Relaxed structures: Fm-3m LiBr(100) on Cmc21 Bi2SiO5(100)

2 cells of LiBr(100) on 1 of Bi2SiO5(100), with [010] along [001]; the film is strained by +0.5% and −2.4% in the plane and +0.9% along its normal. The learned potential PET-MAD placed the film on the substrate, for up to three pairs of terminations. DFT then relaxed up to 6 Å on each side of the interface, with the rest of the substrate held and the rest of the film rigid, and the same atoms of each slab alone.

The interface (12 Bi, 14 Br, 14 Li, 30 O and 6 Si atoms), relaxed in r2SCAN+rVV10:
76
Lattice="5.3101 0 0 0 5.467 0 0 0 53.76" pbc="T T F"
O 4.332 0.545 6.546
O 1.677 4.925 6.546
Bi 2.576 0.997 7.534
Bi 5.229 4.471 7.533
O 0.497 0.622 8.97
O 3.154 4.851 8.973
O 4.14 2.574 9.876
O 1.484 2.9 9.876
Si 0.269 1.761 10.088
Si 2.924 3.71 10.088
O 0.339 1.185 11.594
O 2.995 4.289 11.592
Bi 2.676 1.211 12.607
Bi 0.021 4.256 12.607
O 4.106 0.052 13.89
O 1.451 2.681 13.902
O 4.106 2.786 13.902
O 1.451 5.415 13.89
Bi 0.021 1.523 15.184
Bi 2.676 3.944 15.184
O 3.047 1.783 16.29
O 0.392 3.684 16.29
O 1.522 0.13 17.679
Si 2.939 0.979 17.679
Si 0.284 4.488 17.679
O 4.177 5.337 17.679
O 3.047 1.783 19.069
O 0.392 3.684 19.069
Bi 0.021 1.523 20.174
Bi 2.676 3.944 20.174
O 4.106 0.052 21.469
O 1.451 2.681 21.457
O 4.106 2.786 21.457
O 1.451 5.415 21.469
Bi 2.676 1.211 22.752
Bi 0.021 4.256 22.752
O 0.325 1.228 23.746
O 2.981 4.233 23.745
Si 0.319 1.752 25.272
Si 2.974 3.708 25.271
O 1.756 2.576 25.524
O 4.411 2.885 25.525
O 0.048 0.564 26.328
O 2.702 4.896 26.326
Bi 3.426 1.019 27.815
Bi 0.771 4.433 27.818
O 1.494 0.73 28.656
O 4.147 4.719 28.651
Li 1.325 1.149 30.545
Li 3.978 4.295 30.54
Br 4.017 1.533 30.785
Br 1.359 3.912 30.786
Br 1.329 1.318 33.495
Br 3.983 4.113 33.496
Li 3.979 1.382 33.564
Li 1.324 4.049 33.564
Li 1.328 1.348 36.246
Br 3.983 1.348 36.246
Br 1.328 4.081 36.246
Li 3.983 4.081 36.246
Br 1.328 1.348 38.992
Li 3.983 1.348 38.992
Li 1.328 4.081 38.992
Br 3.983 4.081 38.992
Li 1.328 1.348 41.738
Br 3.983 1.348 41.738
Br 1.328 4.081 41.738
Li 3.983 4.081 41.738
Br 1.335 1.345 44.438
Br 3.99 4.079 44.438
Li 3.996 1.355 44.527
Li 1.341 4.088 44.527
Li 1.323 1.351 47.004
Li 3.978 4.085 47.004
Br 3.979 1.347 47.245
Br 1.324 4.08 47.245

The strained slab of Fm-3m LiBr(100) alone (14 Br and 14 Li atoms), relaxed in r2SCAN+rVV10:
28
Lattice="5.3101 0 0 0 5.467 0 0 0 30.24" pbc="T T F"
Br 3.986 1.34 6.865
Br 1.332 4.073 6.868
Li 1.329 1.339 7.112
Li 3.971 4.073 7.11
Li 3.987 1.336 9.582
Li 1.334 4.082 9.569
Br 1.33 1.345 9.677
Br 3.985 4.075 9.677
Li 1.326 1.344 12.376
Br 3.981 1.344 12.376
Br 1.326 4.077 12.376
Li 3.981 4.077 12.376
Br 1.326 1.344 15.122
Li 3.981 1.344 15.122
Li 1.326 4.077 15.122
Br 3.981 4.077 15.122
Li 1.326 1.344 17.868
Br 3.981 1.344 17.868
Br 1.326 4.077 17.868
Li 3.981 4.077 17.868
Br 1.333 1.341 20.567
Br 3.988 4.075 20.567
Li 3.994 1.351 20.657
Li 1.339 4.084 20.657
Li 1.321 1.347 23.134
Li 3.976 4.081 23.134
Br 3.977 1.343 23.375
Br 1.322 4.076 23.375
